Relaxed structures from a DFT study of the Σ43 (335)[1-10] symmetric tilt grain boundary in fcc Cu

They can include metastable forms and reference structures, such as a clean host or a free molecule. Learned potentials proposed many of the starting structures, and made any amorphous part.

One form of the boundary (Cu44), relaxed in r2SCAN:
{"group": "Cmc2_1", "cell": {"a": 2.528, "b": 16.58, "c": 24.202}, "sites": [["Cu", "4a", 0, 0.018, 0.2542], ["Cu", "4a", 0, 0.023, 0.4255], ["Cu", "4a", 0, 0.0476, 0.6073], ["Cu", "4a", 0, 0.0949, 0.9875], ["Cu", "4a", 0, 0.1106, 0.8041], ["Cu", "4a", 0, 0.141, 0.3467], ["Cu", "4a", 0, 0.1604, 0.5311], ["Cu", "4a", 0, 0.1716, 0.1525], ["Cu", "4a", 0, 0.2114, 0.0535], ["Cu", "4a", 0, 0.2212, 0.7019], ["Cu", "4a", 0, 0.2323, 0.8751], ["Cu", "4a", 0, 0.2642, 0.2876], ["Cu", "4a", 0, 0.2773, 0.4643], ["Cu", "4a", 0, 0.3222, 0.1198], ["Cu", "4a", 0, 0.3501, 0.94], ["Cu", "4a", 0, 0.354, 0.7506], ["Cu", "4a", 0, 0.394, 0.3972], ["Cu", "4a", 0, 0.4063, 0.2075], ["Cu", "4a", 0, 0.4143, 0.5771], ["Cu", "4a", 0, 0.4549, 0.6709], ["Cu", "4a", 0, 0.4667, 0.015], ["Cu", "4a", 0, 0.4866, 0.8388]]}

One form of the boundary (Cu44), relaxed in r2SCAN:
{"group": "P2_1", "cell": {"a": 2.528, "b": 24.057, "c": 8.386, "beta": 98.67}, "sites": [["Cu", "2a", 0.033, 0.1623, 0.8101], ["Cu", "2a", 0.038, 0.9713, 0.7852], ["Cu", "2a", 0.0426, 0.3976, 0.4454], ["Cu", "2a", 0.0955, 0.8526, 0.0697], ["Cu", "2a", 0.1012, 0.745, 0.3815], ["Cu", "2a", 0.102, 0.5745, 0.4792], ["Cu", "2a", 0.1395, 0.0322, 0.023], ["Cu", "2a", 0.1758, 0.709, 0.6589], ["Cu", "2a", 0.194, 0.79, 0.8479], ["Cu", "2a", 0.2, 0.2032, 0.0867], ["Cu", "2a", 0.2308, 0.5175, 0.7239], ["Cu", "2a", 0.2632, 0.9253, 0.2962], ["Cu", "2a", 0.2743, 0.3351, 0.6766], ["Cu", "2a", 0.282, 0.1138, 0.2856], ["Cu", "2a", 0.3452, 0.6182, 0.9672], ["Cu", "2a", 0.3698, 0.4437, 0.9578], ["Cu", "2a", 0.4047, 0.1594, 0.5568], ["Cu", "2a", 0.4162, 0.9875, 0.5318], ["Cu", "2a", 0.4214, 0.3801, 0.1915], ["Cu", "2a", 0.4348, 0.3041, 0.4075], ["Cu", "2a", 0.4681, 0.7566, 0.1264], ["Cu", "2a", 0.4773, 0.5658, 0.2253]]}

One form of the boundary (Cu46), relaxed in r2SCAN:
{"group": "Cmc2_1", "cell": {"a": 2.528, "b": 16.58, "c": 25.375}, "sites": [["Cu", "4a", 0, 0.0204, 0.4112], ["Cu", "4a", 0, 0.0429, 0.7493], ["Cu", "4a", 0, 0.0435, 0.5827], ["Cu", "4a", 0, 0.0743, 0.1502], ["Cu", "4a", 0, 0.0958, 0.9761], ["Cu", "4a", 0, 0.1329, 0.342], ["Cu", "4a", 0, 0.1594, 0.5193], ["Cu", "4a", 0, 0.1732, 0.7006], ["Cu", "4a", 0, 0.1988, 0.2015], ["Cu", "4a", 0, 0.2131, 0.0384], ["Cu", "4a", 0, 0.2344, 0.8694], ["Cu", "4a", 0, 0.2753, 0.4543], ["Cu", "4a", 0, 0.2762, 0.7802], ["Cu", "4a", 0, 0.2984, 0.621], ["Cu", "4a", 0, 0.3292, 0.1084], ["Cu", "4a", 0, 0.3505, 0.2964], ["Cu", "4a", 0, 0.3523, 0.9311], ["Cu", "4a", 0, 0.3919, 0.3908], ["Cu", "4a", 0, 0.4151, 0.7427], ["Cu", "4a", 0, 0.4164, 0.5621], ["Cu", "4a", 0, 0.4486, 0.1671], ["Cu", "4a", 0, 0.4677, 0.9969], ["Cu", "4a", 0, 0.4973, 0.8269]]}

The cleaved cell (Cu44), relaxed in r2SCAN:
44
Lattice="2.5284 0 0 -1.2642 8.2898 0 0 0 37.2024" pbc="T T F"
Cu 1.32 3.673 6.945
Cu 0.057 1.581 7.42
Cu 0.055 5.665 7.734
Cu 1.319 7.657 8.559
Cu 0.055 3.484 9.046
Cu 1.32 1.329 9.538
Cu 1.319 5.496 9.889
Cu 0.054 7.471 10.781
Cu 1.318 3.293 11.178
Cu 0.056 1.17 11.718
Cu 0.054 5.294 12.061
Cu 1.318 7.285 12.963
Cu 0.053 3.109 13.345
Cu 1.32 0.983 13.903
Cu 1.317 5.105 14.236
Cu 0.053 7.095 15.14
Cu 1.317 2.914 15.52
Cu 0.055 0.788 16.097
Cu 0.051 4.911 16.404
Cu 1.316 6.91 17.314
Cu 0.053 2.714 17.696
Cu 1.32 0.599 18.327
Cu 1.312 4.709 18.567
Cu 0.048 6.674 19.465
Cu 1.324 2.593 19.865
Cu 0.061 0.5 20.59
Cu 1.329 4.88 21.024
Cu 0.068 6.948 21.798
Cu 0.062 2.845 21.981
Cu 1.326 0.859 22.858
Cu 0.064 4.988 23.274
Cu 1.33 7.146 23.901
Cu 1.327 3.006 24.182
Cu 0.063 1.028 25.087
Cu 1.328 5.184 25.46
Cu 0.064 7.317 26.04
Cu 0.063 3.198 26.376
Cu 1.327 1.226 27.276
Cu 0.063 5.344 27.643
Cu 1.328 7.506 28.161
Cu 1.327 3.382 28.607
Cu 0.063 1.392 29.44
Cu 1.329 5.596 29.763
Cu 0.064 7.692 30.257

The cleaved cell (Cu44), relaxed in r2SCAN under constraints:
44
Lattice="2.5284 0 0 -1.2642 8.2898 0 0 0 37.2024" pbc="T T F"
Cu 0 3.922 6.952
Cu 1.264 5.999 7.416
Cu 0 8.08 7.956
Cu 0 1.896 8.411
Cu 1.264 4.009 9.026
Cu 0 6.158 9.573
Cu 0 0.001 10.113
Cu 1.264 2.105 10.626
Cu 0 4.235 11.178
Cu 1.264 6.367 11.736
Cu 1.264 0.19 12.32
Cu 0 2.3 12.792
Cu 1.264 4.433 13.341
Cu 0 6.556 13.909
Cu 0 0.381 14.572
Cu 1.264 2.486 14.924
Cu 0 4.597 15.512
Cu 1.264 6.717 16.072
Cu 1.264 0.553 16.738
Cu 0 2.66 17.129
Cu 1.264 4.785 17.67
Cu 0 6.869 18.241
Cu 0 0.789 18.972
Cu 1.264 2.947 19.276
Cu 1.264 5.444 20.065
Cu 0 7.542 20.511
Cu 0 3.668 21.262
Cu 1.264 1.553 21.398
Cu 0 5.869 22.441
Cu 1.264 7.991 22.527
Cu 1.264 3.909 23.337
Cu 0 1.834 23.736
Cu 0 8.067 24.575
Cu 1.264 5.952 24.766
Cu 0 3.851 25.454
Cu 1.264 1.758 25.99
Cu 1.264 7.909 26.665
Cu 0 5.81 27.016
Cu 1.264 3.689 27.606
Cu 0 1.559 28.17
Cu 0 7.733 28.838
Cu 1.264 5.625 29.188
Cu 0 3.559 29.766
Cu 1.264 1.491 30.25
